Relaxed crystal structures

CSe2 (I-42d), relaxed in HSE06:
{"group": "I-42d", "cell": {"a": 5.371, "c": 7.934}, "sites": [["C", "4a", 0, 0, 0], ["Se", "8d", 0.2006, 0.25, 0.125]]}
